Relaxed structures from a DFT study of interstitial H in amorphous In-Ga-Zn oxide (In:Ga:Zn = 2:1:3)

They can include metastable forms and reference structures, such as a clean host or a free molecule. Learned potentials proposed many of the starting structures, and made any amorphous part.

A periodic cell (Ga12HIn24O90Zn36, charge +1), relaxed in HSE06:
163
Lattice="12.5641 0 0 0 12.5641 0 0 0 12.5641" pbc="T T T"
O 8.567 10.169 0.087
In 9.757 1.536 0.153
O 2.756 2.063 0.249
O 3.838 4.962 0.341
O 0.869 6.936 0.427
Zn 4.172 9.76 0.438
O 10.143 5.626 0.629
In 0.274 8.9 0.711
O 3.927 11.887 0.68
O 0.625 0.339 0.816
O 5.77 2.256 0.844
Ga 0.886 2.176 0.878
O 6.498 5.575 0.892
Zn 2.605 6.361 0.874
O 3.929 7.866 0.92
O 11.497 2.533 1.094
O 8.623 3.149 1.15
Zn 1.939 11.561 1.07
Ga 11.602 12.253 1.472
In 5.203 4.083 1.741
O 7.119 8.25 1.687
O 11.653 10.401 1.683
O 9.811 0.214 1.814
Zn 8.836 11.11 1.79
O 6.915 11.683 1.796
Zn 6.478 0.99 2.064
Ga 10.491 6.159 2.345
O 11.352 7.83 2.316
Zn 6.542 9.857 2.495
Zn 4.123 11.934 2.618
O 1.535 8.787 2.671
O 4.577 9.975 2.687
O 1.122 2.674 2.779
Zn 11.76 3.35 2.817
O 2.415 6.066 2.84
In 7.124 6.594 2.896
Ga 8.376 3.311 2.986
O 11.946 5.253 3.01
In 3.602 8.021 3
O 2.199 11.815 3.03
O 6.835 4.321 3.22
In 0.595 6.94 3.178
Ga 10.889 9.411 3.158
O 5.076 6.585 3.347
O 9.177 9.999 3.345
O 11.857 0.245 3.435
O 7.779 1.583 3.384
O 4.05 3.442 3.357
Zn 2.239 4.212 3.405
O 9.07 5.957 3.436
Zn 9.966 1.079 3.571
O 5.233 0.509 3.695
O 10.067 3.043 3.82
In 1.14 0.835 4.138
H 4.964 6.322 4.308
In 1.553 10.142 4.272
Ga 4.448 2.012 4.457
O 6.768 10.478 4.522
O 11.955 10.021 4.551
In 7.347 12.518 4.604
Zn 4.808 10.271 4.673
O 7.38 7.683 4.81
O 3.31 8.979 4.933
Ga 8.384 9.28 4.935
Zn 6.062 4.354 5.043
O 9.983 8.144 5.038
O 9.4 12.514 5.036
Zn 11.222 11.775 5.097
O 2.836 1.556 5.248
O 0.305 7.376 5.179
O 1.569 4.864 5.352
Ga 9.179 6.496 5.382
Zn 10.954 3.246 5.617
O 1.358 11.672 5.611
O 5.61 2.631 5.71
O 7.784 5.165 5.73
O 0.071 2.233 5.764
O 4.991 5.827 5.781
O 10.782 5.259 6.046
Ga 0.023 5.768 5.964
Zn 11.609 8.625 5.976
Zn 1.778 3.026 6.146
Zn 3.212 5.544 6.382
O 4.457 11.109 6.412
Zn 3.039 12.556 6.625
O 7.241 0.112 6.67
In 6.516 6.987 6.684
O 8.393 10.029 6.66
Zn 9.39 0.488 7.026
O 9.814 2.464 6.971
O 11.323 12.306 6.979
In 8.532 4.008 7.131
In 3.647 9.224 7.149
Zn 6.187 1.586 7.233
In 6.503 10.771 7.178
O 8.582 7.132 7.276
O 1.592 9.306 7.317
O 5.66 8.774 7.449
O 2.842 3.909 7.52
In 0.368 11.071 7.548
Zn 12.294 1.402 7.557
O 11.448 9.348 7.726
O 0.322 6.264 7.769
O 3.134 7.039 7.805
O 1.581 0.316 7.869
O 4.499 0.863 7.98
Ga 1.39 7.696 8.188
O 7.2 2.863 8.319
In 9.372 9.143 8.268
O 6.265 5.912 8.641
O 12.176 3.781 8.678
In 3.799 2.543 8.805
Zn 1.412 4.359 8.835
In 11.141 5.579 8.893
O 9.164 4.732 9.008
O 9.219 0.681 9.06
O 3.813 9.998 9.268
O 6.378 11.265 9.253
In 4.146 6.112 9.446
In 8.147 6.701 9.4
O 10.287 7.462 9.436
O 12.145 1.144 9.53
Zn 6.392 4.159 9.511
Zn 4.587 12.118 9.493
In 8.989 2.611 9.645
O 7.683 8.71 9.579
O 0.259 10.876 9.691
Zn 1.436 0.643 9.768
Zn 11.814 9.081 9.767
O 9.758 10.687 9.796
O 2.103 2.561 9.926
O 1.112 8.186 9.941
In 5.714 9.211 9.927
Zn 8.135 11.886 9.867
O 4.538 4.074 10
Zn 10.997 12.269 9.987
O 2.24 5.48 10.249
Zn 12.198 2.837 10.42
In 2.074 10.179 10.426
O 2.866 12.232 10.646
O 4.991 7.391 10.764
O 5.005 1.232 10.863
O 11.68 5.667 10.929
O 7.396 3.421 11.066
Zn 0.833 6.567 11.098
O 10.287 2.935 11.214
In 2.76 3.785 11.543
O 8.343 6.73 11.532
Zn 10.408 7.072 11.554
O 7.754 0.553 11.722
Ga 6.48 1.916 11.743
O 11.354 8.814 11.737
Zn 10.223 10.429 11.763
O 5.819 9.888 11.935
Ga 3.655 0.683 12.034
O 10.805 12.315 12.038
O 0.679 3.518 12.075
Zn 7.685 8.457 12.418
Zn 6.963 11.374 12.389
Zn 11.443 4.307 12.459
In 8.232 4.834 12.535
O 1.964 9.963 12.501
Zn 5.207 6.722 12.552

A periodic cell (Ga12HIn24O90Zn36, charge +1), relaxed in r2SCAN:
163
Lattice="12.5641 0 0 0 12.5641 0 0 0 12.5641" pbc="T T T"
O 8.528 10.189 0.05
In 9.744 1.511 0.142
Zn 5.481 7.054 0.139
O 2.735 2.036 0.264
O 3.776 4.896 0.386
O 0.878 6.914 0.441
Zn 4.058 9.806 0.382
O 10.189 5.591 0.637
In 0.255 8.886 0.718
O 3.884 11.902 0.727
O 0.603 0.322 0.821
O 5.747 2.25 0.83
Zn 2.655 6.365 0.821
Ga 0.879 2.159 0.883
O 6.525 5.55 0.871
O 3.905 7.91 0.901
O 11.488 2.51 1.114
Zn 1.912 11.558 1.105
O 8.617 3.109 1.152
O 6.961 8.176 1.366
Ga 11.587 12.243 1.497
In 5.188 4.105 1.727
O 11.612 10.387 1.682
O 9.788 0.192 1.821
Zn 8.808 11.099 1.776
O 6.891 11.672 1.778
Zn 6.453 0.987 2.044
Ga 10.518 6.13 2.349
O 11.359 7.811 2.309
Zn 6.484 9.803 2.266
O 1.527 8.8 2.666
O 4.585 9.969 2.685
Zn 4.112 11.931 2.655
O 1.127 2.675 2.786
Zn 11.762 3.331 2.832
O 2.444 6.068 2.827
In 7.152 6.612 2.808
Ga 8.365 3.3 2.984
In 3.591 8.018 2.991
O 11.949 5.23 3.083
O 2.189 11.802 3.056
O 6.841 4.326 3.22
In 0.615 6.926 3.162
Ga 10.859 9.385 3.159
O 5.103 6.585 3.274
O 9.109 9.898 3.267
O 11.846 0.247 3.439
O 7.768 1.572 3.361
O 4.066 3.46 3.389
Zn 2.251 4.215 3.399
O 9.072 5.966 3.418
Zn 9.954 1.074 3.575
O 5.234 0.512 3.704
O 10.055 3.041 3.83
In 1.137 0.84 4.154
H 4.988 6.33 4.242
In 1.539 10.119 4.303
Ga 4.452 2.018 4.476
O 11.924 10.017 4.547
O 6.763 10.459 4.536
Zn 4.818 10.252 4.646
In 7.325 12.503 4.574
O 7.37 7.677 4.766
O 3.32 8.952 4.941
Ga 8.35 9.293 4.926
Zn 6.037 4.372 5.011
O 9.969 8.152 5.048
O 9.389 12.456 5.001
Zn 11.224 11.772 5.1
O 0.301 7.392 5.169
O 2.844 1.55 5.274
O 1.582 4.869 5.348
Ga 9.165 6.502 5.356
Zn 10.973 3.257 5.607
O 1.345 11.667 5.63
O 5.627 2.651 5.722
O 7.766 5.21 5.748
O 4.969 5.849 5.735
O 0.08 2.239 5.757
Ga 0.028 5.77 5.941
Zn 11.602 8.623 5.986
O 10.769 5.274 6.067
Zn 1.786 3.032 6.157
Zn 3.215 5.55 6.4
O 4.448 11.103 6.381
Zn 3.03 12.545 6.642
O 7.259 0.138 6.655
In 6.484 6.989 6.671
O 8.394 10.037 6.67
O 9.823 2.425 6.933
Zn 9.371 0.452 7.007
O 11.308 12.335 6.973
In 8.504 3.943 7.077
In 3.646 9.217 7.147
In 6.492 10.797 7.14
Zn 6.167 1.573 7.234
O 8.526 7.216 7.319
O 1.574 9.292 7.31
O 2.864 3.91 7.52
O 5.684 8.782 7.526
Zn 12.269 1.445 7.572
In 0.347 11.076 7.554
O 11.435 9.361 7.719
O 0.352 6.238 7.759
O 3.163 7.044 7.834
O 1.569 0.32 7.883
O 4.491 0.827 7.972
Ga 1.404 7.682 8.196
O 7.179 2.843 8.315
In 9.357 9.143 8.293
O 12.186 3.731 8.631
O 6.237 5.911 8.644
In 3.82 2.529 8.816
Zn 1.417 4.351 8.825
In 11.144 5.553 8.837
O 9.165 4.708 8.948
O 9.224 0.662 9.045
O 3.779 10.034 9.236
O 6.385 11.262 9.226
In 8.143 6.662 9.385
O 10.311 7.457 9.415
O 12.127 1.141 9.543
Zn 6.384 4.154 9.503
In 4.162 6.13 9.538
Zn 4.57 12.088 9.502
In 8.994 2.599 9.633
O 0.198 10.862 9.705
Zn 1.424 0.659 9.78
Zn 11.801 9.039 9.759
O 9.729 10.679 9.799
O 2.095 2.561 9.916
O 7.709 8.677 9.889
In 5.683 9.233 9.911
Zn 8.12 11.89 9.87
O 4.544 4.06 10.038
O 1.108 8.175 9.953
Zn 10.998 12.242 9.974
O 2.234 5.475 10.248
Zn 12.195 2.843 10.416
In 2.041 10.189 10.419
O 2.839 12.229 10.655
O 4.983 1.215 10.848
O 5.039 7.428 10.838
O 11.7 5.624 10.89
O 7.394 3.399 11.041
Zn 0.836 6.546 11.109
O 10.278 2.952 11.222
O 8.432 6.611 11.488
Zn 10.45 7.017 11.543
In 2.759 3.764 11.553
O 7.753 0.558 11.705
Ga 6.459 1.913 11.726
O 11.325 8.791 11.738
Zn 10.228 10.431 11.771
O 5.64 10.081 11.858
Ga 3.641 0.666 12.047
O 10.799 12.302 12.025
O 0.662 3.497 12.068
Zn 7.837 8.474 12.07
Zn 6.917 11.405 12.345
Zn 11.456 4.281 12.466
In 8.26 4.776 12.519
O 1.937 9.973 12.506

A periodic cell (Ga12HIn24O90Zn36, charge +1), relaxed in HSE06:
163
Lattice="12.5641 0 0 0 12.5641 0 0 0 12.5641" pbc="T T T"
In 9.747 1.502 0.138
Zn 5.469 7.021 0.123
O 8.524 10.174 0.072
O 2.72 2.016 0.245
Zn 3.946 9.781 0.281
O 3.752 4.865 0.405
O 0.9 6.94 0.443
O 10.173 5.577 0.645
In 0.242 8.884 0.726
O 3.848 11.876 0.719
O 0.578 0.318 0.828
O 5.755 2.227 0.839
Ga 0.867 2.149 0.88
O 6.505 5.504 0.87
Zn 2.666 6.365 0.852
O 3.914 7.916 0.922
O 11.479 2.502 1.104
O 8.609 3.093 1.138
Zn 1.89 11.566 1.108
O 6.963 8.087 1.263
Ga 11.569 12.233 1.505
In 5.188 4.065 1.716
O 11.613 10.381 1.69
O 6.851 11.636 1.732
O 9.772 0.173 1.81
Zn 6.298 9.761 1.818
Zn 8.755 11.084 1.826
Zn 6.434 0.942 2.055
Ga 10.515 6.138 2.341
O 11.357 7.816 2.322
Zn 4.103 11.901 2.648
O 1.524 8.803 2.676
O 4.612 9.959 2.724
O 1.117 2.671 2.777
Zn 11.753 3.338 2.812
O 2.438 6.085 2.845
In 7.132 6.617 2.796
Ga 8.347 3.272 2.966
In 3.581 8.038 3.007
O 11.95 5.24 3.05
O 2.18 11.799 3.06
O 6.846 4.324 3.218
In 0.61 6.933 3.173
Ga 10.851 9.388 3.172
O 5.115 6.646 3.313
O 9.111 9.917 3.316
O 11.839 0.245 3.438
O 7.756 1.546 3.353
O 4.061 3.448 3.369
Zn 2.251 4.217 3.383
O 9.053 6.021 3.39
Zn 9.945 1.063 3.56
O 5.221 0.5 3.699
O 10.041 3.035 3.804
In 1.128 0.833 4.15
H 5.012 6.371 4.271
In 1.541 10.127 4.303
Ga 4.445 2.012 4.459
O 11.927 10.012 4.548
Zn 4.87 10.233 4.661
In 7.32 12.561 4.651
O 7.385 7.689 4.787
O 6.774 10.542 4.803
O 3.318 8.977 4.943
Zn 6.063 4.37 5.026
Ga 8.345 9.322 4.966
O 9.387 12.483 5.013
O 9.963 8.16 5.069
Zn 11.217 11.769 5.1
O 0.3 7.38 5.171
O 2.838 1.547 5.255
O 1.577 4.873 5.348
Ga 9.12 6.534 5.314
Zn 10.976 3.245 5.583
O 1.318 11.668 5.617
O 5.636 2.632 5.689
O 0.085 2.226 5.75
O 7.788 5.209 5.754
O 4.992 5.85 5.751
O 10.779 5.254 6.042
Ga 0.023 5.767 5.953
Zn 11.603 8.616 5.982
Zn 1.786 3.037 6.131
Zn 3.224 5.558 6.4
O 4.435 11.106 6.41
Zn 3.033 12.54 6.627
O 7.282 0.165 6.722
In 6.486 6.997 6.691
O 8.444 10.032 6.731
O 9.84 2.441 6.926
Zn 9.389 0.475 7.019
O 11.313 12.307 6.977
In 8.591 4.002 7.09
In 6.518 10.792 7.12
Zn 6.187 1.617 7.244
In 3.662 9.236 7.16
O 8.51 7.214 7.348
O 1.605 9.305 7.332
O 2.851 3.913 7.509
O 5.684 8.786 7.528
In 0.349 11.062 7.549
Zn 12.285 1.403 7.55
O 11.465 9.339 7.729
O 0.343 6.262 7.76
O 3.165 7.041 7.845
O 1.578 0.292 7.874
O 4.509 0.873 7.987
Ga 1.412 7.691 8.194
O 7.225 2.898 8.291
In 9.392 9.125 8.307
O 12.196 3.772 8.658
O 6.237 5.931 8.667
In 3.802 2.556 8.799
Zn 1.429 4.367 8.834
In 11.166 5.572 8.878
O 9.197 4.722 8.97
O 9.247 0.688 9.061
O 6.39 11.242 9.227
O 3.792 10.02 9.268
In 8.147 6.66 9.387
O 10.315 7.46 9.427
O 12.145 1.142 9.523
Zn 6.385 4.159 9.491
In 4.163 6.133 9.54
Zn 4.589 12.112 9.49
In 8.978 2.613 9.642
O 0.203 10.865 9.695
Zn 1.44 0.666 9.762
Zn 11.812 9.044 9.777
O 9.738 10.668 9.802
Zn 8.141 11.886 9.801
O 2.106 2.567 9.915
O 1.116 8.183 9.948
O 7.696 8.66 9.93
In 5.686 9.238 9.934
O 4.544 4.063 10.017
Zn 11.006 12.255 9.985
O 2.25 5.474 10.265
Zn 12.184 2.836 10.403
In 2.032 10.2 10.388
O 2.844 12.224 10.643
O 5.004 7.442 10.838
O 5.001 1.181 10.879
O 11.719 5.639 10.913
O 7.384 3.397 11.04
Zn 0.857 6.561 11.117
O 10.272 2.936 11.217
O 8.448 6.566 11.469
In 2.742 3.755 11.559
Zn 10.454 7.007 11.556
O 7.772 0.578 11.69
Ga 6.466 1.911 11.736
O 11.321 8.791 11.753
Zn 10.215 10.436 11.784
O 5.655 10.057 11.928
Ga 3.637 0.65 12.043
Zn 7.87 8.457 12.015
O 10.795 12.303 12.025
O 0.656 3.479 12.066
Zn 6.965 11.432 12.287
Zn 11.444 4.269 12.458
In 8.249 4.765 12.526
O 1.908 9.977 12.477

A periodic cell (Ga12HIn24O90Zn36, charge -1), relaxed in r2SCAN:
163
Lattice="12.5641 0 0 0 12.5641 0 0 0 12.5641" pbc="T T T"
In 9.823 1.571 0.113
Zn 5.296 6.781 0.066
O 2.88 2.022 0.238
O 8.582 10.187 0.168
O 3.93 5.056 0.326
O 10.37 5.536 0.495
O 0.876 6.961 0.45
Zn 4.184 9.74 0.479
In 0.326 8.933 0.72
O 5.817 2.293 0.775
O 6.643 5.56 0.763
O 3.983 11.879 0.757
Ga 1.042 2.233 0.924
Zn 2.6 6.317 0.879
O 0.729 0.375 0.959
O 3.918 7.872 0.955
O 11.611 2.508 1.052
Zn 2.019 11.581 1.137
O 8.695 3.115 1.158
Ga 11.661 12.314 1.513
In 5.264 4.175 1.694
O 7.114 8.246 1.658
O 11.647 10.431 1.67
O 9.846 0.231 1.808
Zn 8.876 11.129 1.877
O 6.977 11.76 1.983
Zn 6.611 1.195 2.072
Ga 10.534 6.05 2.248
O 11.294 7.783 2.29
Zn 6.579 9.821 2.557
O 1.509 8.794 2.681
O 4.611 9.928 2.712
Zn 4.212 11.923 2.679
Zn 11.797 3.317 2.812
O 1.154 2.632 2.873
O 2.382 6.051 2.854
In 7.13 6.551 2.901
Ga 8.48 3.569 2.982
O 8.978 5.548 3.001
O 11.955 5.233 3.091
O 5.084 6.231 3.077
In 3.741 7.817 3.083
Ga 10.915 9.403 3.079
O 2.272 11.776 3.121
O 6.767 4.244 3.23
In 0.573 6.956 3.176
O 4.013 3.482 3.354
Zn 2.193 4.217 3.426
O 9.185 9.891 3.386
O 11.856 0.23 3.471
O 7.85 1.73 3.458
Zn 9.902 1.151 3.559
O 5.253 0.616 3.677
O 10.146 3.075 3.874
In 1.161 0.805 4.163
In 1.58 10.084 4.332
Ga 4.442 2.063 4.495
Zn 5.319 4.777 4.532
O 11.915 9.954 4.548
In 7.278 12.496 4.45
O 6.728 10.444 4.579
O 7.156 7.744 4.739
Zn 4.752 10.211 4.67
O 3.306 8.859 4.948
O 9.33 12.474 4.942
Ga 8.388 9.115 4.957
Zn 11.116 11.706 5.005
O 9.898 7.84 5.089
O 0.291 7.391 5.201
O 2.833 1.567 5.33
O 1.578 4.856 5.369
O 5.536 3 5.592
O 1.369 11.654 5.69
O 12.525 2.285 5.807
Zn 10.746 3.247 5.766
O 7.858 5.203 5.835
O 4.87 5.967 5.938
Ga 0.101 5.781 6.01
Ga 9.344 6.293 5.967
Zn 11.501 8.571 5.956
Zn 1.701 3.025 6.216
O 10.898 5.216 6.305
In 7.397 3.277 6.394
O 4.386 11.057 6.389
O 7.1 0.141 6.508
Zn 3.14 5.602 6.487
O 8.468 10.02 6.62
Zn 2.991 0.018 6.747
In 6.531 6.919 6.674
Zn 9.242 0.404 6.944
O 9.291 2.507 6.87
O 11.181 12.205 6.871
In 6.509 10.721 7.021
In 3.673 9.174 7.189
O 8.58 7.268 7.405
O 1.588 9.312 7.367
Zn 12.168 1.307 7.455
O 2.867 3.924 7.491
O 5.722 8.767 7.526
In 0.277 11.027 7.531
O 11.419 9.339 7.7
O 0.387 6.256 7.817
O 3.162 7.102 7.908
O 1.354 0.359 7.996
O 4.404 0.762 8.041
Zn 6.441 0.924 8.15
O 6.379 2.91 8.211
Ga 1.414 7.703 8.266
In 9.362 9.245 8.356
In 4.211 2.75 8.614
O 12.289 3.664 8.724
O 6.328 5.99 8.713
O 8.306 0.879 8.828
In 11.182 5.49 8.863
O 11.039 1.251 9.048
Zn 1.525 4.241 8.951
O 9.196 4.754 9.048
O 6.397 11.318 9.128
In 9.338 2.643 9.243
O 3.804 10.025 9.286
O 10.393 7.488 9.447
In 4.26 6.167 9.533
In 8.238 6.703 9.457
Zn 4.505 12.014 9.514
Zn 6.614 4.259 9.592
O 7.781 8.753 9.75
O 0.157 10.86 9.712
Zn 1.61 0.896 9.826
O 2.474 2.625 9.832
Zn 11.815 8.97 9.788
O 9.738 10.849 9.834
In 5.779 9.276 9.939
O 1.136 8.231 10.013
Zn 8.141 11.949 10.025
O 4.711 4.172 10.136
Zn 11.253 12.193 10.082
Zn 12.096 2.442 10.24
O 2.332 5.503 10.242
In 2.049 10.238 10.446
O 2.875 12.241 10.699
O 11.843 5.651 10.846
O 5.039 7.509 10.849
O 5.171 1.099 10.87
H 0.435 1.293 10.981
O 7.568 3.357 11.007
O 10.387 2.939 11.147
Zn 0.965 6.538 11.135
In 2.953 3.781 11.545
O 8.512 6.749 11.574
Zn 10.568 7.011 11.569
Ga 6.611 1.916 11.7
O 7.857 0.5 11.822
O 11.356 8.841 11.771
Zn 10.23 10.458 11.807
O 5.731 10.096 11.906
Ga 3.802 0.649 12.058
O 10.923 12.314 12.052
Zn 11.702 4.239 12.308
O 1.042 3.849 12.516
In 8.396 4.78 12.479
Zn 7.886 8.394 12.459
O 1.984 10.015 12.525
Zn 6.953 11.404 12.524

A periodic cell (Ga12HIn24O90Zn36, charge -1), relaxed in HSE06:
163
Lattice="12.5641 0 0 0 12.5641 0 0 0 12.5641" pbc="T T T"
In 9.829 1.574 0.113
Zn 5.267 6.766 0.062
O 2.872 2.021 0.224
O 8.59 10.178 0.175
O 3.912 5.037 0.345
O 0.89 6.979 0.438
O 10.345 5.541 0.49
Zn 4.187 9.741 0.481
In 0.327 8.935 0.714
O 5.826 2.297 0.789
O 6.625 5.565 0.766
O 3.972 11.886 0.752
Ga 1.029 2.229 0.911
Zn 2.601 6.329 0.901
O 0.72 0.375 0.954
O 3.921 7.875 0.975
O 11.605 2.506 1.051
O 8.7 3.119 1.148
Zn 2.015 11.587 1.123
Ga 11.66 12.312 1.511
In 5.269 4.17 1.693
O 7.132 8.245 1.699
O 11.653 10.429 1.667
O 9.854 0.231 1.8
Zn 8.88 11.13 1.883
O 6.979 11.747 1.974
Zn 6.607 1.174 2.076
Ga 10.527 6.052 2.24
O 11.288 7.781 2.297
Zn 6.579 9.825 2.583
O 1.489 8.794 2.682
O 4.611 9.927 2.728
Zn 4.209 11.916 2.672
Zn 11.798 3.318 2.808
O 1.159 2.631 2.861
O 2.371 6.066 2.869
In 7.124 6.552 2.922
Ga 8.476 3.565 2.969
O 8.966 5.551 2.975
O 11.958 5.239 3.056
O 5.085 6.248 3.106
In 3.74 7.819 3.092
Ga 10.922 9.405 3.075
O 2.267 11.775 3.113
O 6.769 4.249 3.215
In 0.562 6.962 3.183
O 7.848 1.718 3.449
O 4.022 3.486 3.357
Zn 2.201 4.22 3.423
O 9.198 9.894 3.396
O 11.865 0.234 3.468
Zn 9.891 1.15 3.55
O 5.252 0.604 3.68
O 10.139 3.075 3.862
In 1.17 0.797 4.142
In 1.581 10.089 4.315
Ga 4.451 2.06 4.487
Zn 5.332 4.766 4.534
O 11.918 9.953 4.541
In 7.276 12.51 4.475
O 6.734 10.461 4.587
Zn 4.767 10.192 4.69
O 7.157 7.749 4.751
O 3.297 8.864 4.941
O 9.328 12.485 4.943
Ga 8.396 9.112 4.964
Zn 11.121 11.713 4.998
O 9.893 7.84 5.105
O 0.281 7.379 5.197
O 2.833 1.563 5.307
O 1.579 4.859 5.379
O 5.58 2.967 5.563
O 1.363 11.644 5.673
O 12.515 2.294 5.813
Zn 10.735 3.256 5.757
O 7.866 5.21 5.832
Zn 11.503 8.575 5.949
Ga 0.103 5.781 6.021
O 4.901 5.914 5.98
Ga 9.348 6.296 5.981
Zn 1.699 3.021 6.201
O 10.901 5.221 6.291
In 7.394 3.314 6.422
O 4.388 11.049 6.404
O 7.106 0.112 6.524
Zn 3.152 5.59 6.502
O 8.46 10.002 6.63
Zn 2.996 0.016 6.737
In 6.534 6.923 6.681
Zn 9.247 0.418 6.939
O 9.275 2.519 6.863
O 11.189 12.187 6.868
In 6.512 10.706 7.036
In 3.671 9.182 7.201
Zn 12.18 1.278 7.436
O 8.575 7.257 7.41
O 1.598 9.31 7.373
O 2.863 3.904 7.493
O 5.707 8.763 7.499
In 0.282 11.017 7.522
O 11.418 9.339 7.701
O 0.372 6.275 7.818
O 3.163 7.096 7.914
O 1.363 0.341 7.979
O 4.403 0.773 8.053
Zn 6.44 0.943 8.133
O 6.355 2.925 8.204
Ga 1.42 7.703 8.266
In 9.364 9.241 8.355
In 4.198 2.75 8.627
O 12.294 3.692 8.744
O 6.338 5.996 8.733
O 8.303 0.915 8.832
In 11.187 5.499 8.884
O 11.045 1.256 9.027
Zn 1.536 4.242 8.96
O 9.213 4.752 9.052
O 6.401 11.31 9.128
In 9.369 2.65 9.23
O 3.809 10.009 9.297
O 10.384 7.491 9.444
In 4.262 6.171 9.535
In 8.24 6.706 9.457
Zn 4.521 12.011 9.516
Zn 6.597 4.253 9.603
O 7.767 8.75 9.705
O 0.176 10.867 9.698
Zn 1.635 0.88 9.808
O 2.473 2.623 9.842
Zn 11.819 8.98 9.786
O 9.738 10.851 9.825
O 1.137 8.24 10.004
In 5.783 9.273 9.954
Zn 8.148 11.97 10.008
O 4.689 4.181 10.127
Zn 11.264 12.2 10.079
Zn 12.102 2.442 10.232
O 2.339 5.509 10.249
In 2.053 10.238 10.441
O 2.892 12.23 10.695
O 5.032 7.507 10.846
O 5.18 1.105 10.888
O 11.835 5.67 10.853
H 0.427 1.251 10.953
O 7.545 3.385 11.036
O 10.387 2.916 11.139
Zn 0.963 6.547 11.126
In 2.941 3.783 11.548
O 8.5 6.755 11.573
Zn 10.558 7.021 11.565
Ga 6.618 1.923 11.715
O 7.856 0.503 11.823
O 11.359 8.849 11.771
Zn 10.223 10.464 11.798
O 5.725 10.1 11.901
O 10.916 12.32 12.047
Ga 3.802 0.653 12.053
Zn 11.679 4.244 12.306
O 1.017 3.816 12.469
In 8.374 4.793 12.496
Zn 7.906 8.377 12.514
O 1.972 10.016 12.511
Zn 6.962 11.393 12.529

A periodic cell (Ga12HIn24O90Zn36, charge -1), relaxed in r2SCAN:
163
Lattice="12.5641 0 0 0 12.5641 0 0 0 12.5641" pbc="T T T"
In 9.786 1.567 0.15
Zn 3.911 9.737 0.132
O 8.591 10.196 0.145
Zn 5.492 7.03 0.153
O 2.769 2.012 0.282
O 0.885 6.949 0.337
O 3.593 4.8 0.544
O 6.438 5.393 0.523
O 10.352 5.603 0.49
O 5.761 2.154 0.724
In 0.289 8.891 0.716
O 3.922 11.845 0.701
Zn 2.623 6.387 0.839
Ga 0.903 2.18 0.937
O 3.889 7.926 0.888
O 0.673 0.336 1.005
Zn 1.97 11.534 1.035
O 8.626 3.13 1.108
O 11.533 2.536 1.237
O 6.997 8.043 1.263
Ga 11.583 12.281 1.496
In 5.236 4.037 1.55
Zn 6.275 9.756 1.639
O 11.698 10.428 1.703
O 6.846 11.659 1.682
O 9.795 0.204 1.851
Zn 8.72 11.139 1.914
Zn 6.547 0.999 2.02
Ga 10.517 6.114 2.248
O 11.323 7.824 2.35
Zn 4.255 11.795 2.615
O 1.512 8.776 2.729
O 4.711 9.874 2.742
O 1.213 2.664 2.82
O 8.874 5.634 2.812
O 2.404 6.104 2.824
Ga 8.381 3.556 2.938
O 11.939 5.242 3.001
In 7.143 6.74 2.969
In 3.657 7.954 3.02
O 2.302 11.64 3.024
Zn 11.816 3.308 3.1
Ga 10.92 9.463 3.133
O 6.692 4.276 3.157
O 5.113 6.479 3.153
O 7.838 1.66 3.29
In 0.58 6.928 3.256
O 4.124 3.505 3.418
Zn 2.278 4.246 3.411
O 9.187 9.969 3.369
O 11.883 0.351 3.506
O 5.246 0.546 3.58
Zn 9.902 1.209 3.552
In 1.331 0.723 3.917
O 9.972 3.168 3.907
Zn 5.216 4.937 4.305
Ga 4.509 2.004 4.438
In 1.607 10.074 4.407
O 11.93 10.016 4.604
O 7.017 8.016 4.731
Zn 5.045 10.112 4.654
In 7.285 0.277 4.754
O 6.859 10.76 4.816
O 3.401 8.929 4.952
Ga 8.33 9.365 4.963
O 9.421 0.112 5.089
O 9.807 8.003 5.064
Zn 11.252 11.9 5.117
O 2.874 1.541 5.2
O 1.937 4.849 5.312
O 0.169 7.102 5.267
O 5.949 2.245 5.582
O 12.311 3.511 5.58
O 1.319 11.764 5.605
O 7.874 5.451 5.656
Zn 10.377 3.518 5.857
Ga 0.113 5.359 5.923
Zn 11.544 8.491 5.903
Ga 9.319 6.53 6.04
O 5.229 5.363 6.14
Zn 1.739 2.991 6.175
O 4.481 11.081 6.368
In 7.131 3.762 6.523
Zn 3.334 5.482 6.531
O 10.734 5.463 6.539
In 6.464 7.022 6.622
O 8.504 10.069 6.72
Zn 2.971 12.445 6.662
O 7.358 0.146 6.876
O 11.418 0.062 6.975
Zn 9.374 0.665 7.032
O 9.007 2.759 6.976
O 1.524 9.161 7.102
In 6.558 10.759 7.103
H 1.25 1.7 7.151
In 3.636 9.274 7.192
Zn 5.948 1.241 7.356
O 8.434 7.396 7.457
O 5.7 8.785 7.541
In 0.212 11.002 7.536
O 2.921 3.89 7.591
O 11.37 9.404 7.565
Zn 12.247 1.714 7.715
O 0.538 5.957 7.763
O 3.254 7.056 7.809
O 4.218 0.819 8.008
Ga 1.426 7.559 8.035
O 6.267 2.966 8.272
O 1.975 11.808 8.278
In 9.385 9.274 8.405
O 12.053 3.54 8.658
In 11.128 5.528 8.736
O 6.239 6.001 8.73
Zn 1.392 4.251 8.814
In 4.094 2.71 8.878
O 9.326 0.867 9.032
O 9.117 4.881 9.056
O 6.377 11.307 9.227
O 3.831 9.964 9.294
In 9.168 2.864 9.384
In 8.142 6.718 9.447
O 10.391 7.539 9.375
Zn 4.487 12.035 9.455
Zn 1.704 0.698 9.555
O 12.366 1.007 9.595
In 4.152 6.18 9.591
Zn 6.457 4.327 9.691
O 1.153 8.157 9.779
Zn 11.832 8.874 9.781
O 12.51 10.705 9.751
Zn 8.114 12.111 9.778
O 2.226 2.549 9.855
In 5.738 9.258 9.946
O 9.65 10.849 9.851
O 7.762 8.743 9.973
Zn 11.107 12.227 10.042
O 2.24 5.431 10.232
In 1.953 10.338 10.196
O 4.604 4.189 10.297
Zn 12.247 2.696 10.481
O 11.79 5.607 10.742
O 2.909 12.23 10.743
O 5.033 1.254 10.789
O 7.545 3.354 10.942
O 4.991 7.513 10.876
Zn 0.889 6.579 11.009
O 10.365 2.913 11.182
In 2.779 3.744 11.548
O 8.534 6.666 11.511
Zn 10.56 6.97 11.515
O 7.818 0.556 11.638
Ga 6.545 1.926 11.627
O 11.312 8.788 11.791
Zn 10.249 10.459 11.784
O 5.729 10.034 11.988
Ga 3.751 0.688 12.073
O 0.692 3.428 12.058
Zn 7.974 8.472 12.089
O 10.881 12.331 12.098
Zn 7.04 11.439 12.252
Zn 11.532 4.248 12.428
O 1.907 9.99 12.363
In 8.342 4.828 12.519
